Relaxed structures: F-43m BeTe(110) on R-3m KNdS2(10-14)

3 cells of BeTe(110) on 2 of KNdS2(10-14), with [1-10] along [1-210]; the film is strained by +4.5% and +3.2% in the plane and −1.3% along its normal. The learned potential PET-MAD placed the film on the substrate, for up to three pairs of terminations. DFT then relaxed up to 6 Å on each side of the interface, with the rest of the substrate held and the rest of the film rigid, and the same atoms of each slab alone.

The interface (30 Be, 12 K, 12 Nd, 24 S and 30 Te atoms), relaxed in r2SCAN+rVV10:
108
Lattice="4.1721 0 0 0 17.4747 0 0 0 50.4" pbc="T T F"
S 0.002 1.05 7.042
S 0.002 9.787 7.042
K 2.09 7.376 7.1
K 2.09 16.113 7.1
Nd 2.086 2.894 7.3
S 0.001 4.919 7.34
Nd 2.086 11.632 7.3
S 0.001 13.656 7.34
S 2.085 3.065 10.11
S 2.085 11.803 10.11
K 4.171 0.676 10.224
Nd 4.17 5.086 10.21
K 4.171 9.413 10.224
Nd 4.17 13.823 10.21
S 2.082 7.044 10.369
S 2.082 15.781 10.369
S 0 5.183 13.144
S 0 13.92 13.144
K 2.086 2.761 13.301
Nd 2.086 7.129 13.301
K 2.086 11.498 13.301
Nd 2.086 15.867 13.301
S 0 0.339 13.459
S 0 9.076 13.459
S 2.086 7.175 16.159
S 2.086 15.912 16.159
Nd 0 0.384 16.316
K 0 4.753 16.316
Nd 0 9.122 16.316
K 0 13.49 16.316
S 2.086 2.331 16.473
S 2.086 11.068 16.473
S 0.003 0.417 19.201
S 0.004 9.221 19.168
K 2.09 6.792 19.289
Nd 2.089 2.401 19.36
S 0.004 4.338 19.399
Nd 2.091 11.122 19.361
K 2.09 15.512 19.402
S 0.006 13.123 19.711
S 2.091 2.567 22.179
Nd 0.005 4.57 22.197
S 2.096 11.044 22.159
S 2.092 6.383 22.328
K 0.001 0.199 22.414
K 0.008 8.676 22.487
Nd 0.01 12.884 22.527
S 2.098 14.688 23.299
Be 2.103 15.475 25.244
Te 0.016 4.992 25.541
Te 0.017 10.985 25.471
Te 0.017 16.797 25.562
Be 2.103 9.883 26.031
Be 2.102 3.858 26.075
Te 2.104 13.854 27.371
Be 0.017 0.642 27.525
Be 0.017 6.556 27.465
Te 2.103 7.974 27.458
Be 0.018 12.489 27.509
Te 2.103 2.057 27.568
Te 0.018 10.914 29.442
Be 2.104 15.267 29.412
Be 2.104 3.635 29.469
Te 0.018 5.088 29.451
Be 2.104 9.495 29.483
Te 0.018 16.686 29.499
Be 0.018 0.728 31.423
Te 2.105 2.16 31.422
Be 0.018 6.553 31.423
Te 2.105 7.985 31.422
Be 0.018 12.378 31.423
Te 2.105 13.81 31.422
Be 2.104 3.641 33.392
Te 0.019 5.073 33.391
Be 2.104 9.466 33.392
Te 0.019 10.898 33.391
Be 2.104 15.29 33.392
Te 0.019 16.723 33.391
Be 0.018 0.728 35.361
Te 2.105 2.16 35.36
Be 0.018 6.553 35.361
Te 2.105 7.985 35.36
Be 0.018 12.378 35.361
Te 2.105 13.81 35.36
Be 2.104 3.641 37.331
Te 0.019 5.073 37.329
Be 2.104 9.466 37.331
Te 0.019 10.898 37.329
Be 2.104 15.29 37.331
Te 0.019 16.723 37.329
Be 0.02 0.737 39.283
Te 2.108 2.169 39.293
Be 0.02 6.562 39.283
Te 2.108 7.994 39.293
Be 0.02 12.387 39.283
Te 2.108 13.819 39.293
Be 2.107 3.638 41.302
Te 0.022 5.06 41.256
Be 2.107 9.463 41.302
Te 0.022 10.885 41.256
Be 2.107 15.288 41.302
Te 0.022 16.71 41.256
Be 0.021 1.141 42.705
Be 0.021 6.966 42.705
Be 0.021 12.791 42.705
Te 2.109 2.23 43.305
Te 2.109 8.055 43.305
Te 2.109 13.88 43.305

The strained slab of F-43m BeTe(110) alone (30 Be and 30 Te atoms), relaxed in r2SCAN+rVV10:
60
Lattice="4.1721 0 0 0 17.4747 0 0 0 32" pbc="T T F"
Te 0.026 5.159 7.07
Te 0.025 10.982 7.071
Te 0.025 16.806 7.069
Be 2.11 4.07 7.67
Be 2.11 9.893 7.671
Be 2.11 15.717 7.67
Be 0.024 0.74 9.073
Te 2.111 2.163 9.12
Be 0.024 6.565 9.075
Te 2.11 7.988 9.121
Be 0.023 12.389 9.075
Te 2.11 13.812 9.121
Be 2.11 3.664 11.095
Te 0.026 5.095 11.084
Be 2.109 9.489 11.096
Te 0.025 10.921 11.083
Be 2.109 15.314 11.096
Te 0.026 16.745 11.084
Be 0.021 0.741 13.049
Te 2.108 2.173 13.047
Be 0.021 6.566 13.049
Te 2.108 7.998 13.047
Be 0.021 12.391 13.049
Te 2.108 13.823 13.047
Be 2.107 3.653 15.018
Te 0.022 5.086 15.017
Be 2.107 9.478 15.018
Te 0.022 10.911 15.017
Be 2.107 15.303 15.018
Te 0.022 16.735 15.017
Be 0.021 0.741 16.987
Te 2.108 2.173 16.986
Be 0.021 6.566 16.987
Te 2.108 7.998 16.986
Be 0.021 12.391 16.987
Te 2.108 13.823 16.986
Be 2.107 3.653 18.956
Te 0.022 5.086 18.955
Be 2.107 9.478 18.956
Te 0.022 10.911 18.955
Be 2.107 15.303 18.956
Te 0.022 16.735 18.955
Be 0.023 0.75 20.908
Te 2.111 2.182 20.919
Be 0.023 6.575 20.908
Te 2.111 8.007 20.919
Be 0.023 12.4 20.908
Te 2.111 13.832 20.919
Be 2.11 3.651 22.927
Te 0.025 5.073 22.882
Be 2.11 9.476 22.927
Te 0.025 10.898 22.882
Be 2.11 15.301 22.927
Te 0.025 16.723 22.882
Be 0.024 1.154 24.331
Be 0.024 6.979 24.331
Be 0.024 12.803 24.331
Te 2.112 2.243 24.931
Te 2.112 8.068 24.931
Te 2.112 13.893 24.931
